Relaxed point defects in VC (Fm-3m)

Each is one defect in a periodic cell, named by the atoms that it adds and removes. Nearby atoms may have rearranged, and its site needn't be the most stable one. Unless it was free, the lattice is the bulk crystal's, which may come from another functional.

One C vacancy (C35V36), relaxed in r2SCAN:
71
Lattice="0 -4.1445 8.2889 8.2889 0 4.1445 -4.1445 8.2889 0" pbc="T T T"
C -2.072 4.153 0.002
V 2.069 -0.136 2.069
C 0.019 0.015 2.069
C 4.129 0.009 2.073
V -0.136 2.069 2.075
C 0.016 4.136 2.071
V -2.074 4.183 2.063
C -2.074 6.215 2.072
V 0 6.217 2.072
V 0.054 0.03 4.097
C 2.073 0.016 4.136
C 6.216 -0.009 4.143
V 4.093 0.051 4.093
C 0.015 2.069 4.126
C 4.136 2.071 4.129
V 6.217 2.072 4.144
V 0.03 4.097 4.09
C 2.069 4.126 4.129
V 4.097 4.09 4.114
C 4.144 6.217 4.144
C -2.071 4.153 4.154
V -2.063 6.215 4.183
C -0.002 6.217 4.153
V 2.073 6.22 4.159
V 2.069 2.075 4.28
V -0.038 -2.063 6.215
C 2.073 -2.074 6.215
C -0.009 -0.002 6.217
V 2.072 0 6.217
C 4.153 0.002 6.216
V 6.213 -0.015 6.217
C -2.07 2.07 6.219
V -0.015 2.073 6.22
C 2.072 2.074 6.218
V 4.183 2.063 6.219
C 6.215 2.072 6.218
V -2.051 4.13 6.221
C 0 4.144 6.217
V 2.051 4.159 6.213
C 4.153 4.154 6.215
V 0.015 6.216 6.213
C 2.07 6.219 6.215
V 4.13 6.221 6.195
V 2.076 -2.075 8.153
V 0.048 -4.09 8.319
C 0.009 -2.071 8.305
C 4.129 -2.069 8.307
V 6.213 -2.051 8.274
C 8.279 -2.071 8.298
V 0.051 -0.051 8.34
C 2.071 -0.016 8.297
V 4.09 -0.03 8.337
C 6.217 0 8.289
V -2.073 2.069 8.274
C 0.002 2.072 8.28
V 2.063 2.074 8.251
C 4.154 2.071 8.28
V 6.221 2.051 8.303
C 2.071 4.136 8.279
V 4.144 4.144 8.289
C -2.069 4.163 8.304
V -0.03 4.192 8.343
V 4.28 -2.069 10.358
C 6.218 -2.072 10.36
C 4.126 -0.015 10.364
V 6.22 0.015 10.36
V 2.075 0.136 10.365
C 2.074 2.074 10.362
V 4.159 2.068 10.383
V 2.074 4.106 10.371
C 4.136 4.135 10.363
